Relaxed crystal structures

CsCuCl3 (P63/mmc), relaxed in PBE:
{"group": "P6_3/mmc", "cell": {"a": 7.349, "c": 6.037}, "sites": [["Cs", "2c", "1/3", "2/3", 0.25], ["Cu", "2a", 0, 0, 0], ["Cl", "6h", 0.8477, 0.6954, 0.25]]}

AgNiF3 (P63/mmc), relaxed in PBE:
{"group": "P6_3/mmc", "cell": {"a": 5.475, "c": 5.347}, "sites": [["Ag", "2c", "1/3", "2/3", 0.25], ["Ni", "2a", 0, 0, 0], ["F", "6h", 0.84, 0.68, 0.25]]}
